Relaxed surfaces of ZnSiBeO4 (R3)

Miller indices refer to the conventional cell with roughly a = 13.2 Å, c = 8.7 Å. A slab's termination, or an adsorbate's site, needn't be the most stable one. Unless it was free, the lattice is the bulk crystal's, which may come from another functional.

A (10-11) slab (12 Be, 48 O, 12 Si and 12 Zn atoms), relaxed in r2SCAN with the first 40 atoms held:
84
Lattice="8.1459 0 0 -2.5075 7.7503 0 0 0 28.5735" pbc="T T F"
Be 5.368 0.679 11.321
O 3.952 1.489 11.472
Si 2.248 5.471 11.608
O -0.561 7.473 11.621
O 6.179 4.737 11.845
O 3.558 4.54 11.853
O 6.576 1.538 12.081
O 2.605 6.992 12.059
Si 2.658 1.006 12.338
O 1.561 2.229 12.377
O 1.049 4.854 12.52
Zn -0.618 5.831 12.729
Be 4.863 4.58 12.805
Be 1.1 3.46 13.376
Si 6.425 2.237 13.549
O 5.084 3.163 13.597
O 3.115 0.697 13.878
O 4.775 5.821 13.912
Zn 3.231 7.062 13.903
O -0.418 3.138 13.958
O -0.868 6.318 14.611
O 6.279 1.037 14.662
Zn 3.619 2.458 14.661
O 2.084 3.665 14.67
O 1.788 6.304 14.962
Be 0.446 7.24 15.001
Si 5.777 5.987 15.191
Si 2.005 4.895 15.748
Zn -0.652 3.593 15.883
O 5.839 4.597 16.042
Be 6.752 0.705 16.209
O 5.343 7.215 16.18
O 2.846 0.204 16.472
O 4.24 2.476 16.5
O 0.717 4.688 16.717
O 3.343 4.94 16.672
O 7.464 1.97 16.968
Be 4.632 3.975 16.958
O 5.448 0.229 17.077
Si 4.04 1.034 17.224
O 1.708 1.804 6.81
Zn 0.265 0.753 6.864
O 4.748 7.266 7.583
O 4.194 2.056 7.815
Si 2.65 1.812 8.112
O 6.848 1.978 8.113
Be 5.486 2.633 8.34
Si 6.957 0.516 8.821
O 2.5 0.358 8.92
O 2.207 2.964 9.238
Zn 1.525 7.153 9.255
O 5.39 3.666 9.537
Be 1.164 4.015 9.621
O -1.203 5.896 9.553
O 5.639 0.283 9.762
O 0.07 0.511 9.868
O 1.797 5.412 10.027
Be -1.123 7.374 9.952
O -0.19 3.62 10.185
Si 6.582 4.532 10.26
Zn 3.776 3.164 10.475
Zn 0.081 1.937 11.126
Zn -1.282 7.342 17.432
Zn 3.143 6.272 18.06
Be 0.406 4.974 18.3
Si -0.152 2.044 18.545
O 4.976 4.012 18.482
O -1.078 5.721 18.489
O 1.134 1.068 18.717
O 3.729 1.368 18.8
O 1.496 5.955 18.995
O 0.184 3.534 19.053
Si 5.739 5.21 19.292
O 4.715 6.487 19.317
Be 2.446 0.819 19.537
O 6.839 1.419 19.563
Zn 5.202 2.449 19.604
Be 4.034 7.689 20.061
Si 1.41 6.599 20.569
O 0.11 7.572 20.612
O 6.063 4.392 20.666
O 2.761 7.461 20.788
Zn -0.244 4.425 20.947
O 1.204 5.319 21.538

A (21-31) slab (18 Be, 72 O, 18 Si and 18 Zn atoms), relaxed in r2SCAN with the first 46 atoms held:
126
Lattice="8.1459 0 0 0.6233 13.9098 0 0 0 25.3495" pbc="T T F"
Zn 8.233 7.089 10.644
Zn 3.231 12.861 10.551
Be 4.863 10.161 10.838
Be 1.501 4.516 10.871
O 1.109 2.989 11.222
O 3.952 6.818 11.225
O 4.775 11.79 11.177
Be 8.591 13.563 11.413
Be 5.368 6.041 11.499
O 7.278 12.569 11.535
O 1.561 7.91 11.64
O 6.576 7.164 11.729
O 1.788 12.732 11.846
Be 3.621 1.309 11.854
O 4.333 2.784 11.88
Be 1.1 9.476 11.892
O 1.946 5.361 12.236
Si 2.658 6.831 12.217
O 5.084 9.329 12.231
Si 5.777 12.572 12.203
O 7.861 1.006 12.331
O 4.72 0.22 12.448
Si 0.909 2.101 12.569
O 7.727 9.488 12.556
Si 6.425 8.503 12.652
O 2.317 1.33 12.843
O 5.112 5.163 12.856
O 2.084 10.299 12.911
Si 4.755 3.62 13.224
Si 2.005 11.904 13.231
Zn 6.24 1.064 13.419
Zn 3.619 9.249 13.505
O 5.839 11.792 13.634
O 3.115 7.332 13.705
O 0.541 3.102 13.796
O 6.066 2.936 13.901
Zn 1.89 4.492 14.015
Zn 7.494 10.843 13.998
O 3.343 12.404 14.009
O 6.279 8.018 14.215
O 0.717 12.208 14.174
O 3.556 3.541 14.322
Zn 5.738 6.145 14.419
Zn 2.594 0.373 14.512
Be 7.371 3.445 14.706
Be 4.632 11.71 14.739
O 1.665 4.662 7.28
O 6.728 9.73 7.297
O 1.371 13.398 7.288
Be 1.676 3.263 7.548
Be 7.201 11.063 7.5
O 6.638 0.829 7.816
O 4.131 5.502 7.771
Be 2.705 12.967 7.841
Be 5.444 6.214 7.928
O 3.978 13.827 7.895
O 6.78 5.509 7.978
O 1.782 9.517 8.054
Si 2.639 5.454 8.31
Be 1.176 8.158 8.326
Si 8.285 13.612 8.276
O 1.948 2.082 8.355
Be 6.087 2.076 8.414
O 5.335 7.724 8.433
O 7.514 12.14 8.43
O 2.146 6.985 8.637
Si 6.512 8.821 8.623
O 4.574 2.287 8.726
Si 3.328 1.227 8.781
O 7.909 8.045 8.95
O 7.119 3.096 9.048
O 2.66 11.865 8.971
Si 7.028 4.728 9.336
Si 2.256 10.339 9.339
Zn 3.736 7.797 9.545
Zn 0.449 1.984 9.724
O 2.648 4.6 9.733
O 0.015 0.098 9.823
O 6.169 9.823 9.882
Zn 4.31 3.713 10.129
O 3.556 9.657 10.056
O 8.341 5.208 10.176
Zn 7.532 11.171 10.234
O 5.74 4.996 10.327
O 3.138 0.83 10.364
O 1.066 10.282 10.476
O 7.321 5.12 15.001
O 6.471 0.045 15.119
O 4.278 10.146 15.118
O 1.665 5.903 15.334
Be 3.019 6.805 15.298
O 4.075 1.208 15.444
Be 8.6 13.206 15.376
O 0.918 0.5 15.501
Be 6.749 8.637 15.671
Be 3.577 2.727 15.78
O 4.334 5.983 15.801
O 7.35 10.136 15.819
Si 5.129 0.118 16.049
Si 8.333 5.884 16.034
O 7.597 2.693 16.096
O 4.995 12.585 16.079
O 2.911 8.165 16.232
O 7.857 7.48 16.303
O 2.057 2.649 16.546
Si 4.108 9.278 16.501
Si 0.698 1.714 16.57
O 5.545 8.519 16.747
O 8.654 12.296 16.713
O 4.568 3.503 16.794
Zn 1.312 8.56 17.088
Si 4.412 5.103 17.229
Si 7.876 10.943 17.202
Zn 6.109 2.506 17.251
O 5.571 0.631 17.538
O 8.356 5.264 17.497
Zn 1.731 4.207 17.662
Zn 6.367 7.069 17.681
O 3.732 10.214 17.739
Zn 5.005 11.533 17.754
O 0.225 1.187 18.021
Zn 7.859 13.558 18.03
O 3.099 5.329 18.097
O 5.716 5.456 18.099
O 0.502 9.84 18.067
O 6.796 11.696 18.216

A (11-20) slab (12 Be, 48 O, 12 Si and 12 Zn atoms), relaxed in r2SCAN with the first 36 atoms held:
84
Lattice="8.1459 0 0 3.1308 8.1674 0 0 0 27.3693" pbc="T T F"
O 4.461 0.636 11.444
O 5.215 3.469 11.513
O 1.461 1.812 11.582
O 2.719 4.185 11.553
O 4.069 7.273 11.595
O 7.104 0.929 11.655
O 6.46 6.115 11.747
O 8.24 4.091 11.792
O 9.084 6.658 12.026
Si 5.802 0.107 12.206
Zn 6.871 2.805 12.283
Be 7.875 5.56 12.356
Be 4.009 3.92 12.525
Zn 2.996 1.168 12.603
Si 5.166 6.596 12.614
O 4.454 5.31 13.327
O 3.617 2.74 13.557
O 5.622 7.742 13.687
O 5.655 0.42 13.812
O 7.62 5.429 13.967
O 6.841 2.872 14.234
Be 6.129 1.56 14.909
Zn 8.246 7.034 14.878
Si 7.263 4.244 15.022
Si 3.417 2.596 15.164
Zn 4.397 5.387 15.306
Be 5.461 8.061 15.305
O 2.222 1.52 15.473
O 4.825 2.047 15.771
O 3.048 4.059 15.77
O 7.227 0.882 15.948
O 8.573 3.963 15.942
O 9.79 6.387 15.937
O 4.147 7.243 15.883
O 6.064 4.695 16.027
O 6.803 7.534 16.08
O 9.261 6.679 6.873
O 1.792 1.405 7.321
O 4.402 6.926 7.737
Si 1.594 0.188 8.334
Zn 2.527 2.692 8.375
Si 9.029 6.637 8.382
Be 3.665 5.942 8.561
Zn 6.873 1.236 8.97
O 7.825 5.606 8.997
O 8.656 8.112 9.142
Be 7.919 4.105 9.173
O 10.411 6.081 9.196
O 4.158 2.332 9.33
O 6.647 3.163 9.299
O 2.895 -0.001 9.357
O 4.678 4.974 9.37
O 0.418 0.608 9.455
O 9.303 3.466 9.519
Be 4.241 0.685 9.791
Zn 6.193 6.297 9.765
Si 5.127 3.51 9.888
Be 0.501 0.587 11.062
Si 1.399 3.371 11.138
Zn 2.559 6.094 11.091
Zn 8.716 2.102 16.434
Be 9.877 4.79 16.383
Si 10.8 7.555 16.446
Be 6.132 4.675 17.64
Zn 5.062 2.116 17.735
Si 6.983 7.457 17.718
O 1.919 4.716 17.965
O 4.612 4.979 18.002
O 6.621 3.191 18.138
O 10.835 7.553 18.08
O 5.167 0.142 18.174
O 7.129 5.911 18.213
O 0.835 2.001 18.381
O 5.687 8.151 18.503
Be 2.284 1.572 18.653
O 3.414 2.685 18.747
Be 6.587 0.149 18.844
Si 3.304 4.37 18.788
Zn 4.243 6.75 19.042
Zn 8.622 5.055 19.158
Si 7.654 2.525 19.281
O 6.921 1.215 19.833
O 3.27 5.342 20.073
O 8.129 3.67 20.279

A (01-12) slab (18 Be, 72 O, 18 Si and 18 Zn atoms), relaxed in r2SCAN with the first 45 atoms held:
126
Lattice="8.1459 0 0 0 13.1743 0 0 0 26.2383" pbc="T T F"
Be 1.732 10.528 10.88
O 4.72 4.402 11.054
O 4.597 8.696 11.101
Zn 0.488 7.747 11.34
O 4.454 0.437 11.398
Zn 4.397 11.632 11.475
O 7.62 12.971 11.517
Be 7.875 1.408 11.648
O 7.861 4.877 11.691
Be 3.621 5.441 11.732
O 7.099 8.768 11.983
O 6.46 2.017 12.203
Zn 2.594 2.657 12.166
O 2.317 4.58 12.219
Zn 6.24 3.947 12.258
O 1.644 11 12.475
Si 5.166 1.149 12.684
O 0.938 1.737 12.746
Si 0.909 5.187 12.768
O 1.109 6.793 12.912
O 4.333 6.116 13.044
Zn 4.363 8.067 12.977
Zn 0.1 12.06 13.122
O 4.147 11.055 13.331
O 4.069 2.168 13.361
Si 7.02 9.246 13.548
O 2.708 8.838 13.641
Si 2.646 10.467 13.65
O 6.803 10.858 13.622
O 5.622 0.076 13.83
O 6.066 4.409 14.135
Be 1.501 7.826 14.091
Be 5.461 11.632 14.149
O 0.541 4.58 14.231
O 5.732 8.559 14.263
Si 0.787 1.558 14.362
Si 4.755 5.329 14.416
O 0.212 8.797 14.357
O 0.64 13.126 14.676
O 7.592 2.32 14.891
Be 3.607 2.688 14.86
O 3.556 4.324 14.867
Be 7.371 3.941 14.964
O 2.212 10.99 15.137
O 2.089 2.109 15.185
O 2.813 6.556 7.299
O 6.955 10.581 7.28
O 6.366 7.251 7.512
Zn 4.718 6.324 7.577
O 2.015 11.622 7.717
Zn 1.754 0.325 7.781
Be 2.298 7.867 7.819
O 1.161 2.009 7.922
O 0.778 8.341 7.943
Zn 5.483 9.293 7.944
Be 6.151 11.647 7.94
O 4.671 11.154 7.997
Zn 0.507 10.344 8.062
O 4.27 4.637 8.426
Si 7.546 7.644 8.601
O 3.506 8.566 8.66
Si 3.348 11.743 8.703
O 3.522 0.181 8.815
Zn 2.503 5.424 8.858
O 6.807 12.703 8.958
Zn 6.689 1.461 9.197
O 6.726 4.273 9.336
O 5.04 2.28 9.415
Si 1.293 2.625 9.419
O 1.159 4.239 9.438
O 6.726 8.79 9.429
Si 5.192 3.934 9.55
O 8.115 6.589 9.7
Be 3.89 1.249 9.95
Be 7.934 4.981 10.011
O 0.457 11.009 10.013
O 0.035 1.979 10.231
O 3.063 11.136 10.174
O 2.615 2.171 10.267
Si 3.312 8.179 10.258
Si 7.296 11.893 10.343
O 3.152 6.564 10.509
O 1.932 8.905 10.762
Be 6.124 9.271 10.81
O 6.061 10.924 10.755
Zn 6.066 1.155 15.409
Zn 1.935 5.198 15.451
O 1.894 7.114 15.508
O 5.106 6.343 15.623
Be 5.395 7.956 15.778
O 5.389 11.53 15.763
Be 1.062 11.956 15.771
O 4.601 2.224 16.053
Zn 3.85 10.496 16.234
O 3.965 8.598 16.275
Zn 8.132 9.123 16.29
O 7.962 11.106 16.277
O 7.26 4.329 16.558
Si 2.665 7.786 16.827
O 6.847 0.215 16.948
O 6.532 8.267 16.864
Si 6.595 11.765 16.887
Zn 2.094 1.297 17.059
O 1.753 12.54 17.206
Si 0.261 3.658 17.392
O 1.618 4.445 17.389
Zn 5.63 5.522 17.357
O 1.639 8.938 17.433
Si 4.528 2.598 17.696
O 0.322 2.143 17.836
O 4.228 4.217 17.813
O 3.022 6.585 17.81
Be 7.045 1.402 17.9
Be 2.987 5.096 17.907
O 3.692 11.02 18.195
O 3.328 1.766 18.333
O 5.976 2.327 18.331
O 6.222 11.2 18.303
Si 2.187 11.45 18.293
Si 6.438 8.012 18.568
Be 5.084 10.313 18.74
O 6.323 6.424 18.771
Be 0.855 9.32 18.831
O 5.164 8.875 19.068
O 7.821 8.554 19.169
O 1.221 10.775 19.294
